Relaxed structures: Fm-3m Pt(100) on P63/mmc Ti3Al(10-10)

10 cells of Pt(100) on 3 of Ti3Al(10-10), with [011] along [1-210]; the film is strained by +3.1% and −0.3% in the plane and −2.4% along its normal. The learned potential PET-MAD placed the film on the substrate, for up to three pairs of terminations. DFT then relaxed up to 6 Å on each side of the interface, with the rest of the substrate held and the rest of the film rigid, and the same atoms of each slab alone.

The interface (Al18Pt60Ti54), relaxed in r2SCAN+rVV10:
132
Lattice="0 5.7405 0 -13.8713 0 0 0 0 38.4" pbc="T T F"
Ti -10.407 1.369 6.994
Ti -5.784 1.369 6.994
Ti -1.16 1.369 6.994
Ti -10.407 4.375 6.992
Ti -5.783 4.375 6.992
Ti -1.16 4.375 6.992
Al -12.718 2.872 7.652
Al -8.095 2.872 7.652
Al -3.471 2.872 7.652
Ti -12.717 0.001 7.777
Ti -8.093 0.001 7.777
Ti -3.469 0.001 7.777
Ti -10.405 2.871 9.293
Ti -5.781 2.871 9.293
Ti -1.157 2.871 9.293
Al -10.407 0.002 9.386
Al -5.783 0.002 9.386
Al -1.159 0.002 9.386
Ti -12.717 1.414 10.15
Ti -8.093 1.414 10.15
Ti -3.469 1.414 10.15
Ti -12.718 4.33 10.151
Ti -8.094 4.33 10.151
Ti -3.47 4.33 10.151
Ti -10.403 1.405 11.848
Ti -5.78 1.405 11.848
Ti -1.156 1.405 11.848
Ti -10.403 4.335 11.848
Ti -5.78 4.335 11.848
Ti -1.156 4.335 11.848
Al -12.715 0 12.66
Al -8.092 0 12.66
Al -3.468 0 12.66
Ti -12.715 2.87 12.694
Ti -8.092 2.87 12.694
Ti -3.468 2.87 12.694
Ti -10.403 0 14.282
Ti -5.78 0 14.282
Ti -1.156 0 14.282
Al -10.403 2.87 14.317
Al -5.78 2.87 14.317
Al -1.156 2.87 14.317
Ti -12.715 1.465 15.128
Ti -8.092 1.465 15.128
Ti -3.468 1.465 15.128
Ti -12.715 4.276 15.128
Ti -8.092 4.276 15.128
Ti -3.468 4.276 15.128
Ti -1.156 1.481 16.699
Ti -1.156 4.259 16.699
Ti -10.401 1.464 16.882
Ti -5.781 1.464 16.881
Ti -10.401 4.277 16.882
Ti -5.782 4.277 16.881
Ti -12.707 0 17.628
Ti -3.475 0 17.628
Al -12.688 2.87 17.619
Al -3.494 2.87 17.618
Ti -8.092 0 17.677
Al -8.091 2.87 17.693
Al -1.155 0 18.94
Ti -1.156 2.87 18.942
Al -10.537 0 19.401
Al -5.645 0 19.4
Ti -10.527 2.869 19.455
Ti -5.654 2.87 19.455
Ti -13.095 1.412 20.123
Ti -8.091 1.415 20.092
Ti -3.088 1.412 20.123
Ti -13.094 4.328 20.123
Ti -8.091 4.325 20.091
Ti -3.088 4.329 20.123
Pt -1.155 0 21.476
Pt -1.156 2.87 21.489
Pt -9.461 -0.001 21.745
Pt -6.719 -0.001 21.745
Pt -12.043 2.87 21.832
Pt -9.44 2.87 21.809
Pt -6.742 2.87 21.809
Pt -4.139 2.87 21.832
Pt -12.081 0 21.869
Pt -4.099 0 21.869
Pt -13.656 1.439 23.69
Pt -2.526 1.439 23.691
Pt -13.656 4.301 23.69
Pt -2.526 4.301 23.691
Pt -8.091 1.416 23.836
Pt -8.091 4.324 23.836
Pt -10.833 1.434 23.89
Pt -5.349 1.434 23.89
Pt -10.833 4.306 23.89
Pt -5.349 4.306 23.89
Pt -12.295 0 25.731
Pt -3.887 0 25.731
Pt -1.155 0 25.673
Pt -12.295 2.87 25.729
Pt -3.887 2.87 25.729
Pt -1.155 2.87 25.659
Pt -9.478 0 25.783
Pt -6.704 0 25.783
Pt -9.473 2.87 25.772
Pt -6.709 2.87 25.772
Pt -13.639 1.435 27.645
Pt -10.865 1.435 27.645
Pt -8.091 1.435 27.645
Pt -5.317 1.435 27.645
Pt -2.542 1.435 27.645
Pt -13.639 4.305 27.645
Pt -10.865 4.305 27.645
Pt -8.091 4.305 27.645
Pt -5.317 4.305 27.645
Pt -2.542 4.305 27.645
Pt -12.251 0 29.56
Pt -9.476 0 29.56
Pt -6.702 0 29.56
Pt -3.928 0 29.56
Pt -1.154 0 29.56
Pt -12.251 2.87 29.56
Pt -9.476 2.87 29.56
Pt -6.702 2.87 29.56
Pt -3.928 2.87 29.56
Pt -1.154 2.87 29.56
Pt -13.636 1.437 31.427
Pt -10.862 1.437 31.427
Pt -8.088 1.437 31.427
Pt -5.314 1.437 31.427
Pt -2.539 1.437 31.427
Pt -13.636 4.307 31.427
Pt -10.862 4.307 31.427
Pt -8.088 4.307 31.427
Pt -5.314 4.307 31.427
Pt -2.539 4.307 31.427

The strained slab of Fm-3m Pt(100) alone (Pt60), relaxed in r2SCAN+rVV10:
60
Lattice="0 5.7405 0 -13.8713 0 0 0 0 23.04" pbc="T T F"
Pt -12.251 -0.001 6.798
Pt -9.477 0 6.798
Pt -6.703 0 6.798
Pt -12.251 2.869 6.798
Pt -9.477 2.869 6.798
Pt -6.703 2.869 6.798
Pt -3.929 2.871 6.798
Pt -1.154 2.871 6.798
Pt -3.929 5.739 6.798
Pt -1.154 5.739 6.798
Pt -13.639 1.434 8.664
Pt -10.865 1.434 8.665
Pt -8.09 1.434 8.665
Pt -5.316 1.434 8.664
Pt -2.542 1.434 8.663
Pt -13.639 4.304 8.664
Pt -10.864 4.304 8.664
Pt -8.091 4.304 8.664
Pt -5.317 4.304 8.664
Pt -2.542 4.304 8.665
Pt -12.253 2.868 10.565
Pt -9.478 2.869 10.565
Pt -6.704 2.868 10.565
Pt -3.93 2.868 10.565
Pt -1.156 2.868 10.565
Pt -12.253 5.739 10.565
Pt -9.479 5.739 10.565
Pt -6.704 5.739 10.565
Pt -3.93 5.739 10.565
Pt -1.156 5.739 10.565
Pt -13.64 1.433 12.475
Pt -10.866 1.433 12.475
Pt -8.092 1.433 12.475
Pt -5.317 1.433 12.475
Pt -2.543 1.433 12.475
Pt -13.64 4.303 12.475
Pt -10.866 4.303 12.475
Pt -8.092 4.303 12.475
Pt -5.317 4.303 12.475
Pt -2.543 4.303 12.475
Pt -12.251 2.868 14.39
Pt -9.477 2.868 14.39
Pt -6.703 2.868 14.39
Pt -3.929 2.868 14.39
Pt -1.154 2.868 14.39
Pt -12.251 5.739 14.39
Pt -9.477 5.739 14.39
Pt -6.703 5.739 14.39
Pt -3.929 5.739 14.39
Pt -1.154 5.739 14.39
Pt -13.637 1.435 16.257
Pt -10.863 1.435 16.257
Pt -8.088 1.435 16.257
Pt -5.314 1.435 16.257
Pt -2.54 1.435 16.257
Pt -13.637 4.306 16.257
Pt -10.863 4.306 16.257
Pt -8.088 4.306 16.257
Pt -5.314 4.306 16.257
Pt -2.54 4.306 16.257

The interface (Al18Pt60Ti54), relaxed in r2SCAN+rVV10:
132
Lattice="0 5.7405 0 -13.8713 0 0 0 0 38.4" pbc="T T F"
Ti -10.404 0.005 6.909
Ti -5.781 0.005 6.909
Ti -1.157 0.005 6.909
Al -10.405 2.874 6.948
Al -5.782 2.874 6.948
Al -1.158 2.874 6.948
Ti -12.717 1.465 7.763
Ti -8.093 1.465 7.763
Ti -3.47 1.465 7.763
Ti -12.71 4.28 7.763
Ti -8.086 4.28 7.763
Ti -3.463 4.28 7.763
Ti -10.406 1.438 9.399
Ti -5.782 1.438 9.399
Ti -1.159 1.438 9.399
Ti -10.403 4.302 9.4
Ti -5.779 4.302 9.4
Ti -1.155 4.302 9.4
Al -12.72 2.872 10.232
Al -8.096 2.872 10.232
Al -3.472 2.872 10.232
Ti -12.715 0.003 10.257
Ti -8.092 0.003 10.257
Ti -3.468 0.003 10.257
Ti -10.403 2.87 11.842
Ti -5.78 2.87 11.842
Ti -1.156 2.87 11.842
Al -10.403 0 11.877
Al -5.78 0 11.877
Al -1.156 0 11.877
Ti -12.715 1.405 12.688
Ti -8.092 1.405 12.688
Ti -3.468 1.405 12.688
Ti -12.715 4.335 12.688
Ti -8.092 4.335 12.688
Ti -3.468 4.335 12.688
Ti -10.403 1.405 14.38
Ti -5.78 1.405 14.38
Ti -1.156 1.405 14.38
Ti -10.403 4.335 14.38
Ti -5.78 4.335 14.38
Ti -1.156 4.335 14.38
Al -12.715 0 15.191
Al -8.092 0 15.191
Al -3.468 0 15.191
Ti -12.715 2.87 15.225
Ti -8.092 2.87 15.225
Ti -3.468 2.87 15.225
Al -5.779 2.867 16.699
Ti -5.78 5.737 16.684
Al -10.393 2.867 16.937
Al -1.165 2.867 16.937
Ti -10.412 5.737 16.868
Ti -1.147 5.737 16.868
Ti -8.088 1.448 17.634
Ti -3.471 1.448 17.634
Ti -8.086 4.293 17.636
Ti -3.472 4.293 17.636
Ti -12.715 1.482 17.703
Ti -12.715 4.26 17.703
Ti -5.778 1.453 18.974
Ti -5.778 4.258 18.979
Ti -10.252 1.426 19.551
Ti -1.303 1.428 19.551
Ti -10.253 4.269 19.553
Ti -1.303 4.271 19.554
Al -7.784 2.856 20.148
Al -3.772 2.856 20.149
Al -12.713 2.858 20.193
Ti -12.713 5.729 20.154
Ti -7.538 5.727 20.293
Ti -4.018 5.728 20.294
Pt -5.778 1.488 21.622
Pt -5.777 4.232 21.627
Pt -11.362 1.424 21.871
Pt -8.738 1.444 21.918
Pt -2.816 1.444 21.917
Pt -0.192 1.424 21.871
Pt -11.362 4.292 21.872
Pt -8.738 4.269 21.918
Pt -2.816 4.269 21.917
Pt -0.192 4.292 21.872
Pt -7.153 2.856 23.82
Pt -4.401 2.856 23.82
Pt -7.139 5.727 23.758
Pt -4.415 5.727 23.757
Pt -12.713 2.857 23.938
Pt -12.713 5.728 23.926
Pt -9.961 5.726 23.928
Pt -1.593 5.726 23.928
Pt -9.963 2.856 23.969
Pt -1.591 2.856 23.969
Pt -8.514 1.41 25.81
Pt -5.777 1.413 25.768
Pt -3.04 1.41 25.81
Pt -8.514 4.302 25.81
Pt -5.777 4.299 25.768
Pt -3.04 4.302 25.81
Pt -11.321 1.415 25.856
Pt -0.233 1.415 25.856
Pt -11.321 4.297 25.856
Pt -0.233 4.297 25.855
Pt -12.713 2.856 27.727
Pt -9.938 2.856 27.727
Pt -7.164 2.856 27.727
Pt -4.39 2.856 27.727
Pt -1.615 2.856 27.727
Pt -12.713 5.726 27.727
Pt -9.938 5.726 27.727
Pt -7.164 5.726 27.727
Pt -4.39 5.726 27.727
Pt -1.615 5.726 27.727
Pt -11.324 1.421 29.642
Pt -8.55 1.421 29.642
Pt -5.775 1.421 29.642
Pt -3.001 1.421 29.642
Pt -0.227 1.421 29.642
Pt -11.324 4.291 29.642
Pt -8.55 4.291 29.642
Pt -5.775 4.291 29.642
Pt -3.001 4.291 29.642
Pt -0.227 4.291 29.642
Pt -12.71 2.858 31.509
Pt -9.935 2.858 31.509
Pt -7.161 2.858 31.509
Pt -4.387 2.858 31.509
Pt -1.613 2.858 31.509
Pt -12.71 5.729 31.509
Pt -9.935 5.729 31.509
Pt -7.161 5.729 31.509
Pt -4.387 5.729 31.509
Pt -1.613 5.729 31.509
